Relaxed point defects in Sr3Sc2O5Te (P4/mmm)

Each is one defect in a periodic cell, named by the atoms that it adds and removes. Nearby atoms may have rearranged, and its site needn't be the most stable one. Unless it was free, the lattice is the bulk crystal's, which may come from another functional.

One interstitial Te atom (O40Sc16Sr24Te9, charge -1, atomic moments summing to 0.8 μB), loosely relaxed in r2SCAN:
89
Lattice="-8.2586 -8.2586 0 8.2586 -8.2586 0 0 -8.2586 11.1786" pbc="T T T"
Te 0.009 -14.46 0.013
Sr -4.114 -12.344 0.025
Sr 4.155 -12.335 0.001
Sr 0.016 -11.537 0.012
O 6.081 -10.41 0.009
O 2.195 -10.261 0.013
O -2.109 -10.193 0.01
Sr 4.135 -8.347 0.033
Sr -0.047 -7.984 0.011
O -2.115 -6.263 0.009
O -5.258 -6.188 0.013
O 2.115 -6.174 0.014
O 5.267 -6.22 0.014
Sr 0.146 -4.395 0.013
O 2.097 -2.266 0.01
Sr 0.004 -0.87 0.01
Sc -2.126 -14.469 1.863
Sc 2.141 -14.464 1.863
Sc -6.143 -10.377 2.013
Sc 6.156 -10.378 2.015
Sc -2.097 -10.291 2.016
Sc 2.124 -10.302 2.02
Sc -2.128 -6.198 2.021
Sc 2.156 -6.216 2.029
O 0.013 -6.21 2.064
O -2.084 -12.376 2.164
O 2.094 -12.382 2.201
O 0.014 -10.279 2.181
O -6.168 -8.298 2.169
O 6.173 -8.296 2.19
O 0.002 -2.139 2.18
O -4.122 -10.339 2.279
O 4.14 -10.337 2.322
O -2.083 -8.253 2.279
O 2.118 -8.261 2.272
O -2.097 -4.157 2.278
O 2.098 -4.164 2.279
O -4.13 -6.213 2.482
O 4.151 -6.205 2.493
O 0.001 -14.465 2.595
Sr 0.006 -16.534 3.7
Sr 0.009 -12.398 3.705
Sr 0.012 -8.244 3.701
Sr 0.005 -4.175 3.703
Sr -4.08 -12.409 3.772
Sr 4.095 -12.418 3.78
Sr -4.164 -8.26 3.768
Sr 4.183 -8.262 3.785
Te -2.03 -6.206 5.536
Te 2.051 -6.209 5.536
Te -2.032 -18.603 5.614
Te -6.209 -10.344 5.593
Te -2.038 -10.345 5.587
Te 2.054 -10.344 5.607
Te -2.028 -14.465 5.67
Te 2.048 -14.47 5.668
Sr -4.164 -16.524 7.433
Sr 4.185 -16.521 7.419
Sr -4.164 -12.42 7.422
Sr 4.183 -12.414 7.431
Sr 0.013 -20.662 7.501
Sr 0.016 -16.501 7.501
Sr 0.009 -12.434 7.498
Sr 0.01 -8.278 7.5
O 0.014 -22.728 8.61
O -4.129 -14.475 8.724
O 4.153 -14.465 8.708
O -4.118 -18.6 8.922
O 4.14 -18.599 8.877
O -2.084 -16.512 8.923
O 2.114 -16.516 8.928
O -2.099 -12.415 8.923
O 2.098 -12.423 8.92
O -2.076 -20.636 9.032
O 2.101 -20.639 9.009
O 0.018 -18.539 9.02
O -6.161 -16.559 9.042
O 6.183 -16.552 9.005
O 0.005 -10.399 9.021
O 0.014 -14.468 9.139
Sc -2.092 -18.553 9.183
Sc 2.126 -18.556 9.185
Sc -2.123 -14.457 9.175
Sc 2.161 -14.474 9.178
Sc -2.103 -10.375 9.182
Sc 2.119 -10.381 9.186
Sc -6.118 -14.464 9.342
Sc 6.134 -14.47 9.342
Sr -4.06 -16.533 11.174

One interstitial Sr atom (O40Sc16Sr25Te8, charge +2), loosely relaxed in r2SCAN:
89
Lattice="-8.2586 -8.2586 0 8.2586 -8.2586 0 0 -8.2586 11.1786" pbc="T T T"
Sr -4.077 -12.358 0
O -5.819 -10.421 0.001
O 2.107 -10.362 0.001
Sr -6.906 -8.258 0.007
Sr -3.619 -8.263 0.004
Sr 0.039 -8.252 0
O -2.069 -6.185 0.001
O -5.806 -6.105 0.001
Sr -4.081 -4.153 0.002
O 0.025 -14.66 1.774
O 0.021 -1.864 1.784
Sc -2.178 -14.416 2.017
Sc 2.228 -14.413 2.032
Sc -6.035 -10.368 2.031
Sc -1.982 -10.368 1.98
Sc 2.043 -10.369 1.982
Sc 6.078 -10.362 2.019
Sc -1.986 -6.151 1.983
Sc 2.045 -6.147 1.979
O -2.027 -8.26 2.114
O 2.084 -8.259 2.091
O -5.981 -8.262 2.222
O 6.037 -8.26 2.226
O -1.972 -12.423 2.254
O 2.019 -12.422 2.275
O -4.024 -10.399 2.34
O 0.029 -6.213 2.347
O -1.977 -4.097 2.257
O 2.021 -4.099 2.282
O 4.074 -10.39 2.371
O 0.029 -10.304 2.356
O -4.024 -6.121 2.352
O 4.077 -6.127 2.368
Sr 0.015 -16.517 3.548
Sr -4.009 -8.258 3.741
Sr 4.06 -8.257 3.749
Sr -4.102 -12.39 3.807
Sr 0.021 -12.374 3.764
Sr 4.155 -12.385 3.809
Sr 0.035 -8.257 3.769
Sr 0.019 -4.144 3.761
Te -2.019 -14.469 5.496
Te 2.061 -14.483 5.483
Te -6.196 -10.298 5.478
Te 6.24 -10.301 5.498
Te -6.193 -14.478 5.686
Te -2.023 -10.308 5.674
Te 2.063 -10.296 5.688
Te -2.016 -6.213 5.673
Sr 0.021 -20.634 7.416
Sr -4.012 -16.519 7.436
Sr 0.03 -16.517 7.41
Sr 4.058 -16.519 7.428
Sr -4.11 -12.394 7.371
Sr 0.018 -12.405 7.416
Sr 4.15 -12.389 7.371
Sr 0.022 -8.26 7.631
O -4.026 -18.657 8.838
O 4.071 -18.654 8.806
O 0.027 -18.563 8.821
O 0.023 -14.474 8.832
O -4.029 -14.384 8.829
O 4.071 -14.386 8.805
O -1.977 -20.68 8.919
O 2.01 -20.681 8.909
O 6.032 -16.519 8.947
O -1.981 -12.358 8.918
O 2.013 -12.356 8.899
O -5.984 -16.519 8.963
O -2.032 -16.518 9.066
O 2.081 -16.517 9.086
Sc -6.036 -14.414 9.15
Sc 2.222 -10.365 9.149
Sc -1.983 -18.626 9.195
Sc 2.041 -18.629 9.199
Sc -1.989 -14.41 9.198
Sc 2.041 -14.404 9.195
Sc 6.074 -14.414 9.153
Sc -2.183 -10.365 9.153
O 0.019 -22.925 9.408
O 0.019 -10.122 9.397
Sr 0.069 -21.005 11.173
O -2.058 -18.594 11.177
O 5.817 -18.639 11.176
Sr 3.685 -16.513 11.173
Sr 6.961 -16.518 11.17
O 2.109 -14.412 11.177
O 5.81 -14.401 11.175
Sr 0.065 -12.03 11.175

One interstitial Sr atom (O40Sc16Sr25Te8, charge +1, atomic moments summing to 0.7 μB), loosely relaxed in r2SCAN:
89
Lattice="-8.2586 -8.2586 0 8.2586 -8.2586 0 0 -8.2586 11.1786" pbc="T T T"
Sr -4.081 -12.362 0.001
O 5.821 -10.391 0.002
O -2.057 -10.329 0.001
Sr -3.618 -8.262 0.005
Sr 0.04 -8.252 -0.001
Sr 6.949 -8.26 0.009
O -2.063 -6.19 0.002
O 5.816 -6.133 0
Sr -4.086 -4.151 0.002
O 0.023 -14.638 1.788
O 0.02 -1.882 1.796
Sc -2.179 -14.42 2.025
Sc 2.223 -14.422 2.023
Sc -6.039 -10.357 2.022
Sc -1.984 -10.367 1.984
Sc 2.038 -10.37 1.98
Sc 6.077 -10.358 2.028
Sc -1.986 -6.152 1.986
Sc 2.04 -6.147 1.978
O -2.023 -8.26 2.113
O 2.074 -8.259 2.09
O -5.986 -8.261 2.215
O 6.034 -8.259 2.231
O -1.974 -12.413 2.254
O 2.016 -12.415 2.259
O -4.019 -10.389 2.344
O -1.979 -4.107 2.258
O 2.018 -4.105 2.263
O 4.063 -10.387 2.37
O 0.027 -10.302 2.364
O 0.027 -6.215 2.357
O -4.019 -6.129 2.352
O 4.065 -6.129 2.369
Sr 0.022 -16.515 3.522
Sr 0.025 -12.385 3.743
Sr -4.017 -8.258 3.728
Sr 4.057 -8.258 3.737
Sr 0.023 -4.132 3.74
Sr -4.108 -12.386 3.792
Sr 4.149 -12.389 3.795
Sr 0.029 -8.257 3.765
Te -2 -18.576 5.511
Te -2.003 -14.459 5.505
Te 2.052 -14.471 5.502
Te -6.2 -10.312 5.5
Te -6.202 -14.463 5.678
Te -2.008 -10.323 5.669
Te 2.053 -10.309 5.677
Te -2.004 -6.2 5.665
Sr 0.022 -20.647 7.434
Sr -4.013 -16.52 7.446
Sr 0.023 -16.517 7.413
Sr 4.064 -16.519 7.442
Sr -4.107 -12.393 7.384
Sr 0.02 -12.394 7.433
Sr 4.153 -12.389 7.384
Sr 0.021 -8.26 7.652
O -4.015 -18.653 8.833
O 0.026 -18.562 8.812
O 4.067 -18.647 8.807
O 0.024 -14.476 8.821
O -4.018 -14.389 8.826
O 4.066 -14.393 8.806
O -1.974 -20.674 8.927
O 2.013 -20.672 8.915
O -1.976 -12.363 8.924
O 2.014 -12.365 8.909
O -5.986 -16.519 8.951
O 6.035 -16.519 8.957
O -2.027 -16.518 9.07
O 2.072 -16.517 9.081
Sc -6.035 -14.421 9.142
Sc 2.225 -10.358 9.141
Sc -1.982 -18.626 9.197
Sc 2.04 -18.629 9.194
Sc -1.986 -14.409 9.198
Sc 2.04 -14.406 9.191
Sc 6.08 -14.422 9.16
Sc -2.177 -10.358 9.162
O 0.018 -22.903 9.389
O 0.019 -10.141 9.383
Sr 0.062 -21.006 11.174
O -5.811 -18.68 11.175
O 2.103 -18.604 11.176
Sr -6.889 -16.517 11.168
Sr 3.683 -16.515 11.172
O -5.803 -14.361 11.176
O 2.104 -14.431 11.174
Sr 0.06 -12.028 11.177

One interstitial Sc atom (O40Sc17Sr24Te8, charge +3), loosely relaxed in r2SCAN:
89
Lattice="-8.2586 -8.2586 0 8.2586 -8.2586 0 0 -8.2586 11.1786" pbc="T T T"
O 2.139 -10.208 0.015
O -6.486 -10.016 0.021
O 2.026 -6.26 0.018
O -1.952 -6.124 0.012
Sr 0.047 -8.221 0.107
O 1.501 -15.028 0.209
Sc 0.256 -16.319 1.632
Sc -2.057 -14.427 1.931
Sc 6.251 -10.278 1.858
Sc 2.159 -14.366 2.044
Sc -6.152 -10.336 1.952
Sc -2.046 -10.316 1.964
Sc 2.117 -10.283 1.981
Sc -2.019 -6.153 1.976
Sc 2.093 -6.18 1.998
O 2.077 -12.381 2.124
O 0.033 -10.304 2.131
O -2.036 -8.237 2.131
O -4.113 -6.193 2.127
O 4.192 -6.212 2.15
O 2.057 -4.083 2.139
O -1.987 -12.402 2.169
O -4.131 -10.259 2.165
O 4.222 -10.249 2.177
O 2.097 -8.236 2.219
O 0.033 -6.171 2.205
O -1.98 -4.049 2.177
O 6.465 -8.222 2.301
O 0.05 -1.817 2.35
O 0.046 -14.563 2.545
O -6.279 -8.227 2.575
Sr -4.096 -12.374 3.678
Sr 0.016 -12.359 3.742
Sr 4.211 -12.316 3.686
Sr -4.083 -8.247 3.747
Sr 0.016 -8.249 3.655
Sr 4.19 -8.244 3.721
Sr 0.018 -4.079 3.724
Sr -0.029 -16.541 4.394
Te -2.094 -10.359 5.513
Te 2.113 -10.34 5.49
Te 2.089 -6.163 5.454
Te -2.075 -6.141 5.498
Te 2.087 -18.644 5.722
Te -2.116 -14.436 5.719
Te 2.096 -14.418 5.661
Te -2.096 -18.614 5.762
Sr 0.016 -8.245 7.109
Sr 4.087 -16.52 7.42
Sr 0.001 -12.42 7.432
Sr 0.013 -20.705 7.492
Sr -4.196 -16.51 7.495
Sr -4.244 -12.503 7.502
Sr 4.1 -12.389 7.478
Sr -0.012 -16.528 7.665
O 6.164 -16.545 8.721
O -0.034 -10.334 8.732
O -0.02 -22.813 8.785
O -6.309 -16.53 8.778
O 4.095 -18.663 8.929
O -2.146 -12.421 8.924
O -2.091 -20.677 9.034
O -2.112 -16.524 9.047
O 2.085 -16.526 9.001
O -0.01 -14.432 9.009
Sc -2.123 -10.382 9.02
O -4.176 -18.589 9.079
O -0.008 -18.627 9.051
O 4.131 -14.446 9.068
O 2.054 -12.371 9.113
O 1.995 -20.735 9.247
Sc -2.08 -18.593 9.193
Sc 2.059 -18.602 9.228
O -4.219 -14.523 9.241
Sc -2.087 -14.46 9.226
Sc 2.059 -14.456 9.22
Sc 6.191 -14.467 9.172
Sc 2.029 -10.305 9.228
Sc -6.292 -14.553 9.429
Sr -0.209 -8.42 10.204
Sr 4.171 -12.401 11.018
O -2.002 -10.262 11.049
Sr 3.965 -16.475 11.112
Sr 0.04 -12.568 11.125
Sr -3.965 -12.222 11.058
Sr -0.02 -20.398 11.155
O -2.076 -18.611 11.174
Sr -3.885 -16.55 11.161
O 6.41 -14.677 11.155

One interstitial Sc atom (O40Sc17Sr24Te8, charge +2, atomic moments summing to 0.7 μB), relaxed in r2SCAN:
89
Lattice="-8.2586 -8.2586 0 8.2586 -8.2586 0 0 -8.2586 11.1786" pbc="T T T"
O 2.286 -10.332 0.01
O 2.211 -6.195 0.021
O -2.214 -5.942 0
Sr 0.141 -8.213 0.123
Sc 2.063 -14.475 1.93
Sc -2.126 -14.344 1.929
Sc 6.076 -10.469 1.914
Sc -6.144 -10.331 1.914
Sc -2.109 -10.333 1.946
O 6.09 -8.283 1.947
Sc -0.142 -16.581 1.967
Sc 2.079 -10.364 1.967
O -0.009 -10.316 2.028
Sc -2.12 -6.192 1.954
Sc 2.091 -6.162 1.981
O -2.062 -8.261 2.066
O 2.074 -8.264 2.133
O -0.011 -6.191 2.055
O -0.051 -2.092 2.135
O 2 -12.457 2.174
O 2.058 -4.086 2.181
O 4.109 -10.37 2.334
O -4.159 -10.27 2.316
O -4.196 -6.276 2.266
O 4.144 -6.162 2.271
O -0.059 -14.576 2.421
O -2.048 -12.37 2.362
O -2.089 -4.171 2.379
O -6.396 -8.293 2.561
Sr -0.009 -8.258 3.603
Sr -4.136 -12.356 3.744
Sr -0.007 -12.387 3.736
Sr 4.09 -12.439 3.743
Sr 4.147 -8.263 3.69
Sr -0.003 -4.122 3.707
Sr -4.129 -8.265 3.765
Sr 0.228 -16.403 4.657
Te 2.07 -10.326 5.498
Te -2.047 -6.199 5.536
Te 2.07 -6.188 5.48
Te -2.022 -18.552 5.633
Te -2.046 -10.307 5.552
Te -2.052 -14.437 5.692
Te 2.118 -18.623 5.77
Te 2.167 -14.356 5.824
Sr 0.022 -8.254 7.188
Sr 0.027 -20.646 7.444
Sr -4.108 -16.506 7.401
Sr -4.106 -12.399 7.419
Sr 4.182 -12.354 7.427
Sr 4.174 -16.506 7.505
Sr 0.028 -12.369 7.479
Sr 0 -16.513 7.79
O -6.203 -16.512 8.732
O 0.018 -22.74 8.831
O -2.021 -20.624 8.826
O -2.045 -12.395 8.823
O -4.112 -18.557 8.852
O 4.152 -18.605 8.89
O -4.13 -14.453 8.924
O 0.017 -10.302 8.918
O 2.088 -20.663 9.019
O 6.209 -16.513 9.039
O 4.171 -14.407 8.971
O 2.111 -12.357 9.027
O -2.086 -16.509 9.142
O 2.115 -16.509 9.072
Sc -2.086 -18.597 9.222
O 0.014 -18.587 9.171
Sc 2.115 -18.597 9.221
Sc -6.16 -14.445 9.154
Sc -2.083 -14.417 9.217
O 0.016 -14.427 9.153
Sc 2.117 -14.419 9.229
Sc 6.203 -14.394 9.187
Sc -2.082 -10.373 9.185
Sc 2.125 -10.321 9.159
Sr 0.117 -8.239 10.278
Sr -4.167 -12.391 11.04
Sr -0.108 -20.474 11.121
O -6.043 -18.326 11.137
Sr -4.055 -16.516 11.07
O -6.197 -14.71 11.143
Sr 4.115 -12.427 11.073
O -2.205 -10.675 11.143
O -2.013 -22.369 11.156
O -2.268 -18.833 11.173
Sr 4.028 -16.544 11.173
Sr -0.111 -12.516 11.164

O in place of one Sr atom (O41Sc16Sr23Te8, charge -2), loosely relaxed in r2SCAN:
88
Lattice="-8.2586 -8.2586 0 8.2586 -8.2586 0 0 -8.2586 11.1786" pbc="T T T"
O -2.229 -14.22 0.008
Sr 4.065 -12.378 0.009
Sr -4.248 -8.28 0.015
Sr 4.243 -8.226 0.035
Sr -4.08 -12.334 0.139
Sr 0.036 -16.49 0.382
O 0.034 -14.304 1.831
O 0.026 -2.195 1.76
Sc -6.173 -10.313 1.942
Sc 2.142 -10.253 1.949
Sc 6.208 -10.339 1.914
O -6.084 -8.255 1.885
O 6.154 -8.255 1.851
Sc -2.017 -6.213 1.927
Sc 2.096 -6.248 1.936
Sc 2.089 -14.451 1.956
Sc -2.028 -14.439 1.982
Sc -2.046 -10.279 1.959
O 2.139 -12.342 2.142
O 0.049 -10.308 2.116
O -2.048 -12.34 2.238
O -4.078 -6.198 2.224
O 4.158 -6.177 2.244
O -2.025 -4.159 2.198
O 2.132 -4.158 2.154
O -4.102 -10.322 2.311
O -2.057 -8.248 2.286
O 0.045 -6.201 2.259
O 4.188 -10.311 2.381
O 2.164 -8.251 2.383
Sr 0.059 -12.355 3.622
Sr 0.076 -4.136 3.604
Sr -4.122 -12.367 3.712
Sr 4.131 -12.422 3.661
Sr -4.151 -8.247 3.671
Sr 0.048 -8.247 3.69
Sr 4.297 -8.236 3.773
Te 2.092 -14.427 5.49
Te -2.038 -14.17 5.524
Te -6.208 -10.335 5.516
Te 6.265 -14.342 5.63
Te 6.212 -10.829 5.626
Te 2.07 -10.298 5.619
Te -1.995 -10.178 5.606
O -2.321 -17.088 5.704
Te -6.192 -14.458 5.654
Sr -0.138 -16.466 7.074
Sr -4.06 -16.504 7.422
Sr 4.12 -16.498 7.419
Sr -4.11 -12.357 7.434
Sr 0.028 -12.353 7.459
Sr 4.079 -12.437 7.503
Sr 0.081 -20.657 7.561
Sr 0.032 -8.242 7.63
O -4.106 -18.576 8.802
O 4.142 -18.539 8.783
O 1.971 -16.529 8.781
O -2.061 -20.65 8.93
O -1.971 -16.537 8.885
O -4.081 -14.455 8.879
O 0.007 -14.465 8.856
O 4.116 -14.506 8.904
O -2.034 -12.382 8.903
O 2.143 -20.62 8.997
O -6.142 -16.516 9.049
O 2.05 -12.415 8.981
O 0.028 -22.662 9.101
O 6.19 -16.502 9.062
Sc -2.044 -14.442 9.149
O 0.017 -10.343 9.109
Sc -2.081 -18.603 9.2
O 0.018 -18.641 9.157
Sc 2.11 -18.537 9.193
Sc 2.058 -14.49 9.168
Sc -6.127 -14.444 9.23
Sc 6.174 -14.427 9.246
Sc -2.092 -10.319 9.208
Sc 2.122 -10.337 9.23
Sr 0.008 -16.486 10.8
O 5.916 -18.789 11.145
O 2.053 -14.686 11.141
O -1.943 -14.472 11.128
Sr -0.088 -12.299 11.118
Sr -0.069 -20.731 11.172
O -5.846 -18.669 11.164
O -2.247 -18.586 11.169
O 2.365 -18.396 11.16
O -5.928 -14.351 11.168

O in place of one Sr atom (O41Sc16Sr23Te8, charge -4), relaxed in r2SCAN:
88
Lattice="-8.2586 -8.2586 0 8.2586 -8.2586 0 0 -8.2586 11.1786" pbc="T T T"
Sr -4.206 -8.198 0.023
Sc 6.268 -10.013 1.576
Sc -1.993 -14.543 1.863
Sc 2.081 -14.457 1.926
Sc -6.19 -10.29 1.905
Sc -2.095 -10.408 1.999
Sc 2.056 -10.343 1.959
O 4.163 -10.248 2.034
Sc 2.056 -6.181 1.977
Sc -2.094 -6.141 2.002
O -2.052 -8.299 2.063
O 4.143 -6.217 2.118
O -0.012 -10.361 2.22
O 2.05 -8.262 2.22
O -0.006 -6.207 2.156
O 2.069 -4.125 2.203
O 0.034 -2.043 2.217
O 0.053 -14.394 2.273
O 2.109 -12.378 2.253
O -4.115 -10.363 2.344
O -6.061 -8.25 2.273
O -4.122 -6.196 2.319
O -2.057 -12.449 2.369
O -2.068 -4.169 2.378
O -2.023 -16.435 2.639
Sr -0.048 -4.04 3.647
Sr 0.071 -16.517 3.675
Sr -4.115 -12.439 3.703
Sr 0.01 -12.425 3.724
Sr 4.203 -12.302 3.66
Sr -4.097 -8.267 3.715
Sr -0.015 -8.27 3.652
Sr 4.157 -8.267 3.692
Te -2.031 -10.315 5.464
Te 2.084 -10.321 5.523
Te -2.034 -6.2 5.475
Te 2.07 -6.188 5.499
Te 2.085 -18.579 5.644
Te -2.033 -18.575 5.701
Te -2.034 -14.455 5.695
Te 2.074 -14.446 5.67
Sr 0.013 -20.684 7.435
Sr -4.093 -16.526 7.456
Sr -0.014 -16.527 7.509
Sr 4.16 -16.531 7.472
Sr 4.147 -12.44 7.464
Sr -4.055 -12.299 7.506
Sr -0.049 -12.294 7.513
Sr 0.071 -8.263 7.489
O 6.241 -16.439 8.525
O -2.051 -20.706 8.799
O -4.116 -18.626 8.82
O -4.123 -14.451 8.842
O -2.064 -12.426 8.794
O 0.053 -22.652 8.89
O 2.105 -20.638 8.916
O -0.011 -18.623 8.947
O -6.067 -16.509 8.881
O 2.049 -16.521 8.942
O -0.004 -14.462 9.009
O 4.145 -14.478 9.04
O 2.065 -12.381 8.962
O 0.034 -10.305 8.957
O 4.163 -18.511 9.135
O -2.045 -16.556 9.096
Sc -2.096 -18.663 9.166
Sc 2.058 -18.602 9.207
Sc -6.174 -14.464 9.237
Sc -2.094 -14.401 9.163
Sc 2.058 -14.439 9.183
Sc 6.267 -14.546 9.301
Sc 2.072 -10.286 9.264
Sc -1.989 -10.014 9.596
O -2.01 -22.18 11.171
Sr -0.092 -20.59 11.153
O -2.06 -18.805 11.172
O -5.781 -18.616 11.174
O 1.916 -18.55 11.172
O 5.994 -16.996 11.175
Sr -0.243 -16.515 11.172
Sr 3.709 -16.517 11.174
O 2.035 -14.46 11.169
O -5.856 -14.382 11.172
O -2.117 -14.408 11.172
Sr -0.015 -12.568 11.153
Sr 4.154 -12.46 11.174
Sr -4.018 -12.384 11.174
O -1.911 -11.257 11.176

O in place of one Sr atom (O41Sc16Sr23Te8, charge -3, atomic moments summing to 0.7 μB), loosely relaxed in r2SCAN:
88
Lattice="-8.2586 -8.2586 0 8.2586 -8.2586 0 0 -8.2586 11.1786" pbc="T T T"
O -2.223 -14.269 -0.001
Sr -4.255 -8.308 0.001
Sr -4.068 -12.376 0.089
Sr 4.059 -12.326 0.055
Sr 4.231 -8.242 0.087
Sr 0.029 -16.481 0.364
O 0.043 -14.302 1.823
O 0.038 -2.182 1.752
Sc -6.171 -10.328 1.942
Sc -2.059 -10.283 1.925
Sc 2.141 -10.264 1.949
O -6.083 -8.257 1.855
O 6.169 -8.255 1.865
Sc -2.015 -6.222 1.931
Sc 2.089 -6.244 1.929
Sc -2.024 -14.437 1.985
Sc 2.103 -14.444 1.956
Sc 6.231 -10.333 1.965
O 0.042 -10.313 2.089
O -2.058 -12.342 2.174
O 2.169 -12.347 2.185
O 4.157 -6.179 2.218
O -2.007 -4.162 2.226
O 2.121 -4.16 2.198
O -4.106 -10.313 2.335
O 4.194 -10.32 2.348
O -2.062 -8.256 2.269
O 2.163 -8.256 2.345
O -4.069 -6.19 2.251
O 0.043 -6.207 2.285
Sr 0.069 -12.337 3.589
Sr -4.124 -12.359 3.701
Sr 4.179 -12.414 3.71
Sr 0.042 -8.268 3.687
Sr -4.138 -8.248 3.693
Sr 0.066 -4.16 3.663
Sr 4.324 -8.243 3.799
Te -1.999 -14.011 5.444
Te 2.098 -14.43 5.468
Te -6.194 -10.338 5.543
Te 6.28 -10.753 5.591
Te 2.07 -10.319 5.612
Te -2.012 -10.217 5.62
O -2.44 -16.54 5.732
Te -6.17 -14.455 5.656
Te -2.002 -6.287 5.67
Sr -0.257 -16.446 6.922
Sr -4.096 -16.529 7.438
Sr 4.112 -16.528 7.432
Sr -4.108 -12.366 7.427
Sr 0.03 -12.356 7.448
Sr 4.132 -12.437 7.442
Sr 0.044 -20.676 7.522
Sr 0.032 -8.267 7.631
O -4.114 -18.596 8.802
O 4.145 -18.568 8.811
O 1.969 -16.541 8.842
O 0.002 -14.466 8.844
O -2.067 -20.665 8.948
O -1.965 -16.534 8.926
O -4.082 -14.467 8.874
O 4.118 -14.504 8.889
O -2.034 -12.387 8.906
O 2.076 -12.42 8.927
O 2.129 -20.632 8.953
O 0.028 -22.672 9.104
O -6.159 -16.526 9.122
O 6.195 -16.526 9.069
Sc 2.057 -14.489 9.148
O 0.022 -10.37 9.116
Sc -2.081 -18.599 9.179
Sc 2.096 -18.556 9.195
Sc 6.171 -14.46 9.232
Sc -6.125 -14.435 9.246
Sc -2.048 -14.437 9.16
Sc 2.123 -10.364 9.245
Sc -2.089 -10.335 9.235
O 0.012 -18.695 9.254
Sr 0.014 -16.482 10.738
Sr -0.094 -20.725 11.126
O -2.314 -18.584 11.148
O 2.041 -14.621 11.131
O -1.915 -14.438 11.135
O 5.95 -18.794 11.177
O -5.817 -18.725 11.172
O 2.396 -18.465 11.164
O -5.907 -14.299 11.176
Sr -0.112 -12.319 11.153

O in place of one Sc atom (O41Sc15Sr24Te8, charge -3), loosely relaxed in r2SCAN:
88
Lattice="-8.2586 -8.2586 0 8.2586 -8.2586 0 0 -8.2586 11.1786" pbc="T T T"
Sr -4.038 -12.265 0.01
O -2.1 -10.238 0.024
Sr -0.119 -8.359 0.023
Sr 4.203 -8.37 0.009
Sr -0.131 -4.035 0.01
O -2.14 -2.181 0.022
Sr 0.363 -16.217 0.09
Sr 0.364 -12.674 0.101
Sr 3.923 -12.669 0.19
Sr -4.334 -7.963 0.178
O -0.209 -14.455 1.758
O -6.19 -8.449 1.829
Sc -2.204 -14.455 1.863
O 2.07 -12.213 1.858
Sc -6.197 -10.444 1.909
Sc 2.063 -10.215 1.926
O -3.968 -6.195 1.938
Sc -2.074 -10.316 2.009
Sc 6.177 -10.341 2.004
Sc -1.971 -6.198 1.957
Sc 2.1 -6.189 1.98
O -2.117 -12.392 2.188
O -4.139 -10.355 2.223
O -0.002 -10.274 2.203
O 4.118 -10.306 2.248
O -2.043 -8.253 2.247
O 6.134 -8.264 2.178
O -0.007 -2.123 2.188
O 0.064 -6.195 2.312
O -2.051 -4.143 2.258
O 2.08 -8.202 2.394
O 2.078 -4.185 2.42
O 4.087 -6.194 2.48
Sr 0.178 -16.314 3.411
Sr 0.188 -12.616 3.425
Sr 3.896 -12.595 3.497
Sr -4.378 -8.053 3.484
Sr -0.001 -8.266 3.743
Sr -0.005 -4.124 3.743
Sr -4.107 -12.37 3.762
Sr 4.15 -8.278 3.762
O 1.922 -14.49 3.931
Te 2.038 -18.523 5.522
Te -1.959 -14.458 5.536
Te 2.037 -10.36 5.525
Te -2.046 -10.329 5.549
Te -2.049 -6.199 5.534
Te 6.217 -10.319 5.553
Te -6.192 -14.454 5.789
Te 2.137 -14.443 5.896
Sr 4.182 -16.574 7.389
Sr -0.01 -16.536 7.421
Sr -0.018 -12.367 7.415
Sr 4.189 -12.327 7.385
Sr -4.098 -16.556 7.529
Sr -4.097 -12.359 7.522
Sr -0.027 -20.618 7.551
Sr -0.029 -8.293 7.556
O 4.104 -14.452 8.645
O 2.086 -12.424 8.745
O 2.088 -16.486 8.782
O -4.124 -18.611 8.934
O 4.13 -18.56 8.914
O -2.024 -16.516 8.913
O -4.072 -14.459 8.936
O 0.046 -14.452 8.883
O -2.028 -12.395 8.906
O -2.096 -20.637 8.959
O 2.058 -20.596 9.004
O 0 -18.541 8.951
O -6.201 -16.573 9.024
O 6.157 -16.529 8.968
O -0.007 -10.369 8.962
O -0.049 -22.714 9.072
Sc -6.159 -14.451 9.092
Sc 2.072 -18.501 9.208
Sc -1.996 -14.455 9.194
Sc 2.1 -14.451 9.211
Sc 6.09 -14.453 9.21
Sc 2.069 -10.417 9.206
Sc -2.063 -18.568 9.255
Sc -2.075 -10.343 9.253
O -6.105 -14.444 10.993
O 2.062 -18.174 11.142
O -1.811 -14.451 11.149
O 5.615 -14.45 11.114
O 2.054 -10.786 11.133
O 2.22 -14.445 11.173
